Relaxed point defects in Ge3RhNi2 (Cmmm)

Each is one defect in a periodic cell, named by the atoms that it adds and removes. Nearby atoms may have rearranged, and its site needn't be the most stable one. Unless it was free, the lattice is the bulk crystal's, which may come from another functional.

One interstitial He atom (Ge6HeNi4Rh2), relaxed in r2SCAN with the lattice free:
13
Lattice="5.0488 0 0 -2.5244 -4.5539 0 -5.0488 0 -7.7448" pbc="T T T"
Ni -3.703 -2.349 -5.813
Ni -1.178 -2.205 -5.813
Rh -2.559 0 -5.764
Ge 0.01 0 -5.153
Ge 0.034 -2.92 -3.872
Ge -2.49 -1.634 -3.872
Ge 0.01 0 -2.592
Rh 2.49 0 -1.981
Ni 1.346 -2.349 -1.932
Ni -1.178 -2.205 -1.932
Ge 0.041 -2.996 0
Ge 2.565 -1.558 0
He 0.028 0 0
